Relaxed structures from a DFT study of Sb on In's site at the coherent twin boundary on (111) in InP (F-43m); a rotation twin

They can include metastable forms, forms that only their symmetry keeps from distorting, and reference structures, such as a clean host or a free molecule. Many lattices were held, and may come from another functional. Learned potentials proposed many of the starting structures, and made any amorphous part.

A periodic cell with the fault and a point defect at one site (119 In, 120 P and 1 Sb atoms), relaxed in r2SCAN:
240
Lattice="12.6145 -7.283 0 0 14.566 0 0 0 34.3467" pbc="T T T"
Sb 0 0 -0.002
P 6.307 -3.641 2.567
P 10.513 -3.642 2.568
P 4.206 0 2.568
P 8.41 0 2.57
P 2.104 3.641 2.568
P 6.31 3.642 2.567
P 10.514 3.641 2.569
P 0.001 7.281 2.567
P 4.206 7.283 2.57
P 8.411 7.283 2.568
P 2.103 10.924 2.569
P 0.001 -0.002 2.71
In 8.409 -4.854 3.429
In 6.309 -1.214 3.43
In 10.513 -1.213 3.429
In 4.208 2.429 3.429
In 8.41 2.426 3.43
In 2.104 6.07 3.43
In 6.308 6.069 3.43
In 0.001 9.708 3.429
In 4.207 9.71 3.429
In 2.125 -1.227 3.466
In 0.001 2.451 3.464
In 10.492 6.056 3.465
P 8.411 -4.855 6.003
P 2.117 -1.221 6.033
P 6.309 -1.216 6.004
P 10.514 -1.211 6.004
P 0.001 2.444 6.032
P 4.205 2.428 6.003
P 8.408 2.428 6.004
P 2.102 6.072 6.004
P 6.307 6.068 6.004
P 10.499 6.062 6.033
P 0.001 9.712 6.003
P 4.208 9.711 6.004
In 10.512 -6.068 6.87
In 4.217 -2.434 6.885
In 8.413 -2.426 6.865
In 2.104 1.215 6.87
In 6.308 1.212 6.866
In 10.511 1.216 6.865
In 8.399 4.849 6.885
In 0.001 4.87 6.884
In 4.203 4.857 6.865
In 2.105 8.499 6.866
In 6.309 8.495 6.865
In 0.001 12.138 6.87
P 8.412 -2.427 9.447
P 6.307 1.213 9.447
P 10.512 1.216 9.447
P 4.204 4.856 9.447
P 2.104 8.499 9.447
P 6.309 8.496 9.447
P 10.512 -6.068 9.451
P 4.211 -2.43 9.462
P 2.104 1.215 9.45
P 0.001 4.862 9.461
P 8.405 4.853 9.462
P 0.001 12.138 9.451
In 8.41 -4.854 10.304
In 2.104 -1.214 10.304
In 6.312 -1.213 10.308
In 10.51 -1.21 10.307
In 0.001 2.429 10.304
In 4.206 2.428 10.304
In 8.409 2.424 10.308
In 2.106 6.073 10.307
In 6.304 6.07 10.308
In 10.512 6.069 10.304
In 0.001 9.711 10.304
In 4.207 9.707 10.308
P 8.41 -4.855 12.877
P 2.103 -1.214 12.877
P 6.31 -1.213 12.88
P 10.512 -1.213 12.88
P 0.001 2.427 12.877
P 4.207 2.428 12.877
P 8.411 2.425 12.88
P 2.105 6.07 12.88
P 6.307 6.07 12.88
P 10.514 6.069 12.878
P 0.001 9.71 12.877
P 4.206 9.708 12.88
In 6.308 -3.642 13.733
In 10.513 -3.642 13.733
In 0.001 0 13.734
In 4.206 0 13.733
In 8.411 -0.001 13.74
In 2.104 3.641 13.733
In 6.309 3.641 13.734
In 10.513 3.641 13.733
In 0.001 7.282 13.733
In 4.206 7.282 13.74
In 8.411 7.283 13.733
In 2.104 10.924 13.733
P 6.309 -3.643 16.307
P 10.514 -3.643 16.307
P 0.002 -0.002 16.308
P 4.207 -0.001 16.307
P 8.412 -0.002 16.312
P 2.105 3.64 16.307
P 6.31 3.64 16.307
P 10.515 3.64 16.307
P 0.002 7.281 16.307
P 4.207 7.281 16.312
P 8.412 7.282 16.307
P 2.104 10.923 16.307
In 10.514 -6.071 17.164
In 4.207 -2.429 17.164
In 8.412 -2.431 17.164
In 2.105 1.212 17.164
In 6.309 1.213 17.164
In 10.516 1.213 17.164
In 0.002 4.853 17.164
In 4.207 4.852 17.164
In 8.412 4.854 17.164
In 2.103 8.496 17.164
In 6.31 8.496 17.164
In 0.002 12.136 17.164
P 10.514 -6.071 19.738
P 4.207 -2.43 19.738
P 8.412 -2.431 19.737
P 2.106 1.212 19.738
P 6.309 1.212 19.737
P 10.516 1.212 19.738
P 0.003 4.852 19.738
P 4.208 4.852 19.738
P 8.413 4.853 19.738
P 2.104 8.495 19.737
P 6.311 8.496 19.737
P 0.003 12.136 19.738
In 8.412 -4.858 20.596
In 2.104 -1.216 20.594
In 6.31 -1.215 20.591
In 10.514 -1.217 20.591
In 0.003 2.425 20.593
In 4.207 2.425 20.595
In 8.413 2.425 20.592
In 2.106 6.067 20.592
In 6.31 6.068 20.591
In 10.515 6.067 20.593
In 0.003 9.709 20.596
In 4.207 9.708 20.591
P 8.412 -4.857 23.169
P 2.105 -1.216 23.167
P 6.311 -1.214 23.164
P 10.513 -1.217 23.164
P 0.003 2.425 23.167
P 4.209 2.426 23.168
P 8.414 2.424 23.164
P 2.108 6.066 23.164
P 6.309 6.069 23.164
P 10.515 6.067 23.167
P 0.003 9.707 23.169
P 4.206 9.707 23.164
In 6.305 -3.641 24.021
In 10.515 -3.643 24.027
In 0.003 -0.002 24.029
In 4.208 -0.003 24.026
In 8.412 -0.002 24.029
In 2.105 3.64 24.026
In 6.314 3.642 24.021
In 10.514 3.639 24.027
In 0.003 7.276 24.022
In 4.207 7.281 24.029
In 8.412 7.28 24.027
In 2.106 10.922 24.027
P 6.3 -3.637 26.6
P 10.514 -3.644 26.607
P 0.003 -0.002 26.611
P 4.208 -0.001 26.606
P 8.412 -0.002 26.611
P 2.106 3.639 26.607
P 6.321 3.646 26.6
P 10.516 3.639 26.607
P 0.003 7.269 26.601
P 4.208 7.281 26.611
P 8.413 7.282 26.607
P 2.104 10.922 26.607
In 8.401 -4.851 27.447
In 4.219 2.432 27.447
In 0.003 9.696 27.448
In 2.107 -1.216 27.462
In 6.308 -1.214 27.466
In 10.514 -1.218 27.466
In 0.003 2.427 27.463
In 8.416 2.426 27.466
In 2.106 6.064 27.466
In 6.312 6.07 27.466
In 10.514 6.067 27.463
In 4.205 9.709 27.466
P 8.393 -4.846 30.017
P 2.107 -1.216 30.038
P 6.308 -1.212 30.041
P 10.514 -1.219 30.041
P 0.003 2.427 30.039
P 4.225 2.437 30.017
P 8.416 2.426 30.041
P 2.107 6.064 30.041
P 6.313 6.07 30.041
P 10.513 6.067 30.039
P 0.003 9.689 30.018
P 4.204 9.709 30.041
In 10.494 -6.059 30.861
In 4.209 -2.43 30.9
In 8.41 -2.428 30.898
In 2.125 1.223 30.862
In 6.312 1.215 30.898
In 10.516 1.209 30.898
In 0.003 4.855 30.9
In 4.211 4.855 30.898
In 8.412 4.853 30.9
In 2.104 8.492 30.898
In 6.308 8.497 30.899
In 0.003 12.116 30.862
P 10.414 -6.014 33.427
P 2.203 1.268 33.428
P 0.003 12.028 33.43
P 4.205 -2.427 33.477
P 8.397 -2.416 33.474
P 6.327 1.221 33.473
P 10.513 1.194 33.474
P 0.002 4.851 33.477
P 4.222 4.866 33.473
P 8.414 4.856 33.477
P 2.106 8.477 33.474
P 6.291 8.504 33.474
In 6.307 -3.641 34.338
In 10.498 -3.614 34.338
In 4.241 -0.002 34.339
In 8.412 0 34.339
In 6.312 3.642 34.338
In 10.498 3.613 34.339
In 2.121 3.669 34.338
In 0.002 7.279 34.338
In 4.206 7.282 34.339
In 8.377 7.282 34.338
In 2.122 10.895 34.339
